Relaxed surfaces of BiTi8O7 (Cmmm)

Miller indices refer to the conventional cell with roughly a = 7.9 Å, b = 16.9 Å, c = 3.0 Å. A slab's termination, or an adsorbate's site, needn't be the most stable one. Unless it was free, the lattice is the bulk crystal's, which may come from another functional.

A (131) slab (5 Bi, 35 O and 40 Ti atoms, net moment 9.8 μB), relaxed in r2SCAN with the first 32 atoms held:
80
Lattice="8.356 0 0 -2.5402 9.434 0 0 0 28.4659" pbc="T T F"
Ti 1.204 3.299 11.888
Ti 4.836 0.293 11.958
Ti 6.718 2.57 12.102
O 5.428 4.057 12.288
O -1.092 6.281 12.386
O 0.745 8.505 12.485
Ti 1.994 0.559 12.67
Ti 3.877 2.835 12.815
Ti 4.969 9.263 12.884
O -0.347 3.609 13.183
Ti 5.469 5.868 13.212
O 1.994 2.338 13.561
Bi 2.54 5.651 13.645
O 3.086 8.963 13.729
Ti -0.389 5.434 14.078
O 5.428 7.692 14.108
Ti 0.112 2.038 14.406
Ti 1.204 8.466 14.476
Ti 5.626 1.308 14.621
O 4.336 2.796 14.806
O 6.172 5.02 14.905
O -0.347 7.244 15.003
Ti -1.638 8.732 15.188
Ti 2.785 1.574 15.333
Ti 3.877 8.002 15.403
O 6.917 2.348 15.701
Ti 4.377 4.606 15.731
O 0.902 1.077 16.08
Bi 1.448 4.39 16.164
O 1.994 7.702 16.248
Ti 6.875 4.173 16.597
O 4.336 6.431 16.626
O 0.772 8.217 7.447
Ti 1.155 2.529 8.134
Bi 4.822 8.372 8.219
Ti -0.777 8.505 8.403
O 7.677 2.28 8.664
Ti 1.831 8.002 8.929
O 1.866 0.89 8.951
Ti 2.228 4.542 9.45
Ti 6.019 1.572 9.551
Ti -0.617 3.899 9.764
O 6.431 5.3 9.802
O 4.417 0.336 9.908
O -0.021 7.591 9.913
Ti 3.136 1.833 10.162
Ti 0.183 1.06 10.319
Ti 4.963 4.143 10.351
Ti -1.869 7.125 10.623
O 0.738 4.9 10.724
Bi 3.683 6.874 10.912
O 3.081 3.595 11.07
O 6.704 0.745 11.248
Ti 0.699 6.714 11.593
O -1.847 8.925 11.602
Ti 7.384 0.82 16.975
Ti 0.12 7.281 16.961
Ti 4.575 0.08 17.153
O 3.266 1.575 17.359
O 5.094 3.744 17.377
O -1.398 5.999 17.405
Ti 5.663 7.489 17.602
Ti 1.722 0.355 17.867
Ti 2.796 6.699 17.935
Ti 3.228 3.459 18.129
O 5.849 1.1 18.349
O 5.636 9.211 18.607
O 0.934 6.507 18.711
Ti 6.006 3.035 18.933
Bi 0.405 3.028 18.999
O 3.374 5.16 19.042
Ti -0.896 5.832 19.285
Ti 3.68 8.828 19.51
Ti 0.933 8.245 19.617
O 2.126 0.123 19.817
O 5.984 4.687 19.986
Ti 4.686 6.112 20.043
Ti -1.848 8.296 20.123
O 2.263 9.001 20.624
O 4.797 7.833 20.862
